Relaxed surfaces of W7Mo (R-3m)

Miller indices refer to the conventional cell with roughly a = 9.0 Å, c = 11.0 Å. A slab's termination, or an adsorbate's site, needn't be the most stable one. Unless it was free, the lattice is the bulk crystal's, which may come from another functional.

A (01-12) slab (4 Mo and 28 W atoms), relaxed in RPBE:
32
Lattice="6.3881 0 0 0 9.0341 0 0 0 21.519" pbc="T T F"
W 2.396 0 7.444
W 5.589 0 7.449
W 0.793 2.252 7.445
W 3.998 2.256 7.444
Mo 2.396 4.517 7.429
W 5.591 4.517 7.45
W 0.793 6.782 7.445
W 3.998 6.778 7.444
W 0.799 0 9.627
Mo 3.992 0 9.626
W 2.397 2.259 9.622
W 5.587 2.256 9.626
W 0.799 4.517 9.618
W 3.992 4.517 9.62
W 2.397 6.775 9.622
W 5.587 6.778 9.626
Mo 2.396 0 11.893
W 5.588 0 11.892
W 0.8 2.256 11.893
W 3.991 2.259 11.897
W 2.395 4.517 11.899
W 5.589 4.517 11.901
W 0.8 6.778 11.893
W 3.991 6.775 11.897
W 0.799 0 14.07
W 3.991 0 14.075
W 2.39 2.256 14.075
W 5.595 2.252 14.074
W 0.797 4.517 14.069
Mo 3.992 4.517 14.09
W 2.39 6.778 14.075
W 5.595 6.782 14.074

A (01-12) slab with H added as an adsorbate (1 H, 4 Mo and 28 W atoms), relaxed in RPBE with the first 16 atoms held:
33
Lattice="6.3881 0 0 0 9.0341 0 0 0 21.519" pbc="T T F"
W 2.396 0 6.194
W 5.589 0 6.199
W 0.793 2.252 6.195
W 3.998 2.256 6.194
Mo 2.396 4.517 6.179
W 5.591 4.517 6.2
W 0.793 6.782 6.195
W 3.998 6.778 6.194
W 0.799 0 8.377
Mo 3.992 0 8.376
W 2.397 2.259 8.372
W 5.587 2.256 8.376
W 0.799 4.517 8.368
W 3.992 4.517 8.37
W 2.397 6.775 8.372
W 5.587 6.778 8.376
Mo 2.397 0.001 10.634
W 5.589 -0.001 10.637
W 0.799 2.256 10.641
W 3.991 2.257 10.644
W 2.396 4.516 10.647
W 5.587 4.511 10.643
W 0.802 6.779 10.643
W 3.989 6.776 10.648
W 2.394 2.222 12.817
W 5.593 2.254 12.824
W 0.79 4.502 12.832
Mo 4.015 4.499 12.849
W 2.388 6.804 12.828
W 5.593 6.793 12.818
W 0.798 9.03 12.819
W 3.994 9.026 12.822
H 2.352 5.208 13.9

A (01-12) slab with H added as an adsorbate (1 H, 4 Mo and 28 W atoms), relaxed in RPBE with the first 16 atoms held:
33
Lattice="6.3881 0 0 0 9.0341 0 0 0 21.519" pbc="T T F"
W 2.396 0 6.194
W 5.589 0 6.199
W 0.793 2.252 6.195
W 3.998 2.256 6.194
Mo 2.396 4.517 6.179
W 5.591 4.517 6.2
W 0.793 6.782 6.195
W 3.998 6.778 6.194
W 0.799 0 8.377
Mo 3.992 0 8.376
W 2.397 2.259 8.372
W 5.587 2.256 8.376
W 0.799 4.517 8.368
W 3.992 4.517 8.37
W 2.397 6.775 8.372
W 5.587 6.778 8.376
Mo 2.398 0.001 10.642
W 5.587 0 10.643
W 0.799 2.265 10.634
W 3.99 2.261 10.645
W 2.394 4.52 10.648
W 5.591 4.52 10.649
W 0.8 6.78 10.636
W 3.99 6.777 10.641
W 2.37 2.271 12.833
W 5.617 2.269 12.833
W 0.798 4.519 12.819
Mo 3.993 4.557 12.832
W 2.389 6.788 12.824
W 5.595 6.791 12.824
W 0.8 9.024 12.815
W 3.991 9.017 12.828
H 3.993 1.602 13.896

A (01-12) slab with H added as an adsorbate (1 H, 4 Mo and 28 W atoms), relaxed in RPBE with the first 16 atoms held:
33
Lattice="6.3881 0 0 0 9.0341 0 0 0 21.519" pbc="T T F"
W 2.396 0 6.194
W 5.589 0 6.199
W 0.793 2.252 6.195
W 3.998 2.256 6.194
Mo 2.396 4.517 6.179
W 5.591 4.517 6.2
W 0.793 6.782 6.195
W 3.998 6.778 6.194
W 0.799 0 8.377
Mo 3.992 0 8.376
W 2.397 2.259 8.372
W 5.587 2.256 8.376
W 0.799 4.517 8.368
W 3.992 4.517 8.37
W 2.397 6.775 8.372
W 5.587 6.778 8.376
Mo 2.413 0 10.615
W 5.579 0 10.625
W 3.991 2.262 10.645
W 2.394 4.517 10.643
W 5.591 4.517 10.646
W 3.991 6.772 10.645
W 0.801 2.237 10.654
W 0.801 6.797 10.654
W 3.983 0 12.786
W 2.387 2.261 12.822
W 5.593 2.257 12.823
W 0.798 4.517 12.809
Mo 3.992 4.517 12.842
W 2.387 6.773 12.822
W 5.593 6.777 12.823
W 0.791 0 12.923
H 0.675 0 14.683

A (11-20) slab (4 Mo and 28 W atoms), relaxed in RPBE with the first 16 atoms held:
32
Lattice="6.3881 0 0 0.0003 9.0342 0 0 0 21.5172" pbc="T T F"
W 0.794 1.128 6.202
W 3.999 1.126 6.199
Mo 2.387 3.381 6.187
W 5.593 3.387 6.207
W 0.795 5.647 6.207
Mo 4.002 5.653 6.187
W 2.389 7.908 6.199
W 5.595 7.906 6.202
W 2.397 1.129 8.38
W 5.589 1.129 8.38
W 0.8 3.388 8.377
W 3.992 3.388 8.377
W 2.397 5.646 8.377
W 5.589 5.646 8.377
W 0.8 7.905 8.38
W 3.992 7.905 8.38
W 2.397 3.386 10.65
W 3.991 5.648 10.65
W 0.8 1.127 10.65
Mo 3.992 1.128 10.65
W 5.588 3.386 10.651
W 0.8 5.648 10.651
Mo 2.397 7.906 10.65
W 5.588 7.907 10.65
W 2.396 1.13 12.831
W 5.589 1.126 12.831
W 0.798 3.385 12.831
W 3.993 3.388 12.832
W 2.395 5.646 12.832
W 5.59 5.649 12.831
W 0.799 7.909 12.831
W 3.992 7.904 12.831

A (11-20) slab with H added as an adsorbate (1 H, 4 Mo and 28 W atoms), relaxed in RPBE with the first 16 atoms held:
33
Lattice="6.3881 0 0 0.0003 9.0342 0 0 0 21.5172" pbc="T T F"
W 2.397 1.131 6.199
W 5.589 1.125 6.199
W 0.798 3.384 6.198
W 3.994 3.389 6.197
W 2.395 5.645 6.197
W 5.591 5.65 6.198
W 0.8 7.909 6.199
W 3.991 7.904 6.199
W 0.8 1.128 8.38
Mo 3.992 1.129 8.38
W 2.397 3.386 8.38
W 5.589 3.386 8.38
W 0.8 5.648 8.38
W 3.992 5.648 8.38
Mo 2.396 7.906 8.38
W 5.589 7.907 8.38
W 2.397 1.132 10.642
W 5.588 1.129 10.639
W 5.588 5.655 10.644
W 0.798 7.906 10.645
W 3.992 7.905 10.646
W 0.8 3.387 10.655
W 3.991 3.39 10.658
W 2.397 5.644 10.657
W 0.793 1.134 12.824
W 4.001 1.136 12.826
W 5.591 3.378 12.815
W 0.792 5.665 12.839
W 2.394 7.945 12.819
W 5.594 7.908 12.824
Mo 2.386 3.356 12.851
Mo 4.019 5.671 12.854
H 2.357 4.998 13.901

A (11-20) slab with H added as an adsorbate (1 H, 4 Mo and 28 W atoms), relaxed in RPBE with the first 16 atoms held:
33
Lattice="6.3881 0 0 0.0003 9.0342 0 0 0 21.5172" pbc="T T F"
W 0.794 1.128 6.202
W 3.999 1.126 6.199
Mo 2.387 3.381 6.187
W 5.593 3.387 6.207
W 0.795 5.647 6.207
Mo 4.002 5.653 6.187
W 2.389 7.908 6.199
W 5.595 7.906 6.202
W 2.397 1.129 8.38
W 5.589 1.129 8.38
W 0.8 3.388 8.377
W 3.992 3.388 8.377
W 2.397 5.646 8.377
W 5.589 5.646 8.377
W 0.8 7.905 8.38
W 3.992 7.905 8.38
W 2.397 3.385 10.643
W 5.588 3.386 10.645
W 0.799 5.648 10.649
W 3.993 5.648 10.647
Mo 2.397 7.908 10.649
W 5.589 7.9 10.645
W 0.801 1.129 10.65
Mo 3.991 1.13 10.65
W 5.588 1.137 12.823
W 2.395 1.151 12.839
W 0.796 3.378 12.83
W 3.993 3.38 12.832
W 2.394 5.615 12.823
W 5.589 5.65 12.831
W 0.783 7.89 12.845
W 4.008 7.889 12.845
H 2.395 8.587 13.917

A (01-12) slab with H2O added as an adsorbate (2 H, 4 Mo, 1 O and 28 W atoms), relaxed in r2SCAN with the first 16 atoms held:
35
Lattice="6.3332 0 0 0 8.9563 0 0 0 21.4604" pbc="T T F"
W 2.376 0 6.193
W 5.54 0 6.199
W 0.786 2.233 6.192
W 3.964 2.237 6.191
Mo 2.375 4.478 6.172
W 5.542 4.478 6.197
W 0.786 6.723 6.192
W 3.964 6.719 6.191
W 0.792 4.478 8.348
W 0.792 0 8.357
Mo 3.958 0 8.357
W 2.377 2.24 8.352
W 5.539 2.238 8.357
W 3.958 4.478 8.35
W 2.377 6.716 8.352
W 5.539 6.718 8.357
W 0.793 2.237 10.595
W 3.956 2.226 10.609
W 2.377 4.48 10.598
W 5.539 4.48 10.6
W 0.793 6.72 10.602
W 3.956 6.73 10.613
Mo 2.374 8.955 10.597
W 5.541 8.955 10.601
W 2.358 2.245 12.743
W 5.56 2.242 12.743
W 0.795 0.003 12.761
W 0.792 4.478 12.763
Mo 3.959 4.474 12.784
W 2.362 6.713 12.752
W 5.556 6.715 12.751
W 3.958 8.951 12.876
O 3.971 0.001 15.157
H 3.205 0.538 15.406
H 4.761 0.51 15.394

A (01-12) slab with NH3 added as an adsorbate (3 H, 4 Mo, 1 N and 28 W atoms), relaxed in r2SCAN with the first 16 atoms held:
36
Lattice="6.3332 0 0 0 8.9563 0 0 0 21.4604" pbc="T T F"
W 2.376 0 6.193
W 5.54 0 6.199
W 0.786 2.233 6.192
W 3.964 2.237 6.191
Mo 2.375 4.478 6.172
W 5.542 4.478 6.197
W 0.786 6.723 6.192
W 3.964 6.719 6.191
W 0.792 4.478 8.348
W 0.792 0 8.357
Mo 3.958 0 8.357
W 2.377 2.24 8.352
W 5.539 2.238 8.357
W 3.958 4.478 8.35
W 2.377 6.716 8.352
W 5.539 6.718 8.357
Mo 2.372 -0.001 10.594
W 5.542 -0.001 10.599
W 0.792 2.238 10.597
W 3.956 2.223 10.613
W 2.378 4.478 10.597
W 5.538 4.478 10.599
W 0.792 6.718 10.597
W 3.956 6.733 10.613
W 2.359 2.244 12.746
W 5.559 2.243 12.746
W 2.359 6.711 12.746
W 5.558 6.712 12.746
W 0.792 4.477 12.766
Mo 3.958 4.476 12.788
W 0.794 8.955 12.755
W 3.959 0 12.909
N 3.964 0.013 15.186
H 4.005 0.971 15.52
H 3.12 8.536 15.544
H 4.771 8.467 15.541

A (01-12) slab with NH3 added as an adsorbate (3 H, 4 Mo, 1 N and 28 W atoms), relaxed in r2SCAN with the first 16 atoms held:
36
Lattice="6.3332 0 0 0 8.9563 0 0 0 21.4604" pbc="T T F"
W 2.376 0 6.193
W 5.54 0 6.199
W 0.786 2.233 6.192
W 3.964 2.237 6.191
Mo 2.375 4.478 6.172
W 5.542 4.478 6.197
W 0.786 6.723 6.192
W 3.964 6.719 6.191
W 0.792 4.478 8.348
W 0.792 0 8.357
Mo 3.958 0 8.357
W 2.377 2.24 8.352
W 5.539 2.238 8.357
W 3.958 4.478 8.35
W 2.377 6.716 8.352
W 5.539 6.718 8.357
Mo 2.378 0 10.59
W 5.538 0 10.592
W 0.794 2.236 10.599
W 3.957 2.255 10.613
W 2.373 4.478 10.601
W 5.545 4.478 10.602
W 0.794 6.721 10.599
W 3.957 6.701 10.613
W 0.794 0 12.767
W 3.957 0.001 12.765
W 2.361 2.23 12.752
W 5.556 2.227 12.751
W 0.791 4.48 12.751
W 2.361 6.727 12.752
W 5.556 6.73 12.75
Mo 3.958 4.476 12.912
N 3.959 4.482 15.21
H 3.883 3.532 15.559
H 4.82 4.888 15.558
H 3.176 5.021 15.562

A (11-20) slab with H2O added as an adsorbate (2 H, 4 Mo, 1 O and 28 W atoms), relaxed in r2SCAN with the first 16 atoms held:
35
Lattice="6.3332 0 0 0.0003 8.9565 0 0 0 21.4588" pbc="T T F"
W 2.376 1.122 6.195
W 5.54 1.116 6.196
W 0.791 3.356 6.195
W 3.959 3.361 6.193
W 2.374 5.596 6.193
W 5.542 5.601 6.195
W 0.793 7.841 6.196
W 3.957 7.835 6.195
W 0.793 1.118 8.361
Mo 3.958 1.119 8.361
W 2.376 3.357 8.361
W 5.541 3.357 8.361
W 0.793 5.599 8.361
W 3.957 5.599 8.361
Mo 2.376 7.838 8.361
W 5.541 7.838 8.361
W 2.377 1.124 10.607
W 5.541 1.12 10.602
W 3.958 3.348 10.625
W 0.792 3.357 10.614
W 2.378 5.594 10.607
W 5.539 5.597 10.603
W 0.793 7.838 10.597
W 3.957 7.849 10.61
W 2.357 7.833 12.749
W 5.558 7.832 12.745
W 0.789 1.115 12.764
Mo 2.359 3.363 12.774
W 5.555 3.363 12.75
W 0.789 5.602 12.766
Mo 3.967 5.608 12.787
W 3.965 1.114 12.873
O 3.954 1.158 15.158
H 3.215 0.582 15.405
H 4.77 0.694 15.402

A (11-20) slab with H2O added as an adsorbate (2 H, 4 Mo, 1 O and 28 W atoms), relaxed in r2SCAN with the first 16 atoms held:
35
Lattice="6.3332 0 0 0.0003 8.9565 0 0 0 21.4588" pbc="T T F"
W 0.787 1.119 6.201
W 3.965 1.117 6.196
Mo 2.367 3.353 6.182
W 5.545 3.359 6.204
W 0.789 5.598 6.204
Mo 3.967 5.603 6.182
W 2.369 7.839 6.196
W 5.547 7.837 6.201
W 2.376 1.12 8.361
W 5.541 1.12 8.36
W 0.793 3.359 8.358
W 3.957 3.359 8.358
W 2.376 5.598 8.358
W 5.541 5.598 8.358
W 0.793 7.837 8.36
W 3.957 7.837 8.361
W 0.794 1.102 10.617
Mo 3.958 1.117 10.61
W 2.374 3.355 10.598
W 5.542 3.355 10.6
W 0.794 5.615 10.613
W 3.958 5.599 10.602
Mo 2.378 7.84 10.605
W 5.539 7.84 10.608
W 2.385 1.125 12.759
W 5.53 1.124 12.758
W 0.792 3.36 12.769
W 3.958 3.36 12.775
W 2.386 5.59 12.753
W 5.528 5.592 12.752
W 3.955 7.831 12.772
W 0.791 7.843 12.884
O 0.782 7.836 15.162
H 1.553 7.307 15.413
H 6.329 7.325 15.406

A (11-20) slab with NH3 added as an adsorbate (3 H, 4 Mo, 1 N and 28 W atoms), relaxed in r2SCAN with the first 16 atoms held:
36
Lattice="6.3332 0 0 0.0003 8.9565 0 0 0 21.4588" pbc="T T F"
W 0.787 1.119 6.201
W 3.965 1.117 6.196
Mo 2.367 3.353 6.182
W 5.545 3.359 6.204
W 0.789 5.598 6.204
Mo 3.967 5.603 6.182
W 2.369 7.839 6.196
W 5.547 7.837 6.201
W 2.376 1.12 8.361
W 5.541 1.12 8.36
W 0.793 3.359 8.358
W 3.957 3.359 8.358
W 2.376 5.598 8.358
W 5.541 5.598 8.358
W 0.793 7.837 8.36
W 3.957 7.837 8.361
W 0.792 1.119 10.604
Mo 3.957 1.099 10.619
W 2.379 3.357 10.598
W 5.536 3.357 10.599
W 0.793 5.598 10.606
W 3.957 5.617 10.616
Mo 2.373 7.838 10.602
W 5.543 7.838 10.605
W 2.364 1.127 12.753
W 5.553 1.124 12.751
W 0.792 3.356 12.779
W 3.958 3.358 12.776
W 2.363 5.589 12.757
W 5.553 5.59 12.755
W 0.794 7.838 12.763
W 3.96 7.835 12.919
N 3.951 7.865 15.194
H 3.102 7.434 15.543
H 3.988 8.823 15.525
H 4.751 7.362 15.56

A (11-20) slab with NH3 added as an adsorbate (3 H, 4 Mo, 1 N and 28 W atoms), relaxed in r2SCAN with the first 16 atoms held:
36
Lattice="6.3332 0 0 0.0003 8.9565 0 0 0 21.4588" pbc="T T F"
W 2.376 1.122 6.195
W 5.54 1.116 6.196
W 0.791 3.356 6.195
W 3.959 3.361 6.193
W 2.374 5.596 6.193
W 5.542 5.601 6.195
W 0.793 7.841 6.196
W 3.957 7.835 6.195
W 0.793 1.118 8.361
Mo 3.958 1.119 8.361
W 2.376 3.357 8.361
W 5.541 3.357 8.361
W 0.793 5.599 8.361
W 3.957 5.599 8.361
Mo 2.376 7.838 8.361
W 5.541 7.838 8.361
W 2.375 1.122 10.604
W 5.543 1.118 10.6
W 3.958 3.344 10.625
W 0.792 3.359 10.609
W 2.379 5.595 10.606
W 5.538 5.598 10.603
W 0.793 7.837 10.599
W 3.958 7.852 10.615
W 5.555 3.364 12.745
W 5.556 7.831 12.749
W 0.787 1.117 12.759
Mo 2.353 3.366 12.763
W 0.787 5.601 12.77
Mo 3.966 5.602 12.791
W 2.357 7.83 12.75
W 3.965 1.11 12.908
N 3.951 1.164 15.187
H 3.126 0.696 15.548
H 3.946 2.126 15.51
H 4.778 0.705 15.553

A (11-20) slab with NH3 added as an adsorbate (3 H, 4 Mo, 1 N and 28 W atoms), relaxed in r2SCAN with the first 16 atoms held:
36
Lattice="6.3332 0 0 0.0003 8.9565 0 0 0 21.4588" pbc="T T F"
W 2.376 1.122 6.195
W 5.54 1.116 6.196
W 0.791 3.356 6.195
W 3.959 3.361 6.193
W 2.374 5.596 6.193
W 5.542 5.601 6.195
W 0.793 7.841 6.196
W 3.957 7.835 6.195
W 0.793 1.118 8.361
Mo 3.958 1.119 8.361
W 2.376 3.357 8.361
W 5.541 3.357 8.361
W 0.793 5.599 8.361
W 3.957 5.599 8.361
Mo 2.376 7.838 8.361
W 5.541 7.838 8.361
W 2.379 1.122 10.598
W 5.538 1.119 10.595
W 0.792 3.357 10.611
W 3.958 3.376 10.625
W 2.373 5.596 10.611
W 5.545 5.599 10.604
W 0.793 7.84 10.601
W 3.957 7.819 10.615
W 5.554 3.352 12.749
W 0.786 1.116 12.771
W 3.964 1.118 12.768
Mo 2.356 3.342 12.77
W 0.788 5.6 12.756
W 2.359 7.848 12.755
W 5.552 7.843 12.754
Mo 3.967 5.609 12.916
N 3.95 5.533 15.213
H 3.827 4.58 15.541
H 4.828 5.888 15.573
H 3.192 6.1 15.575
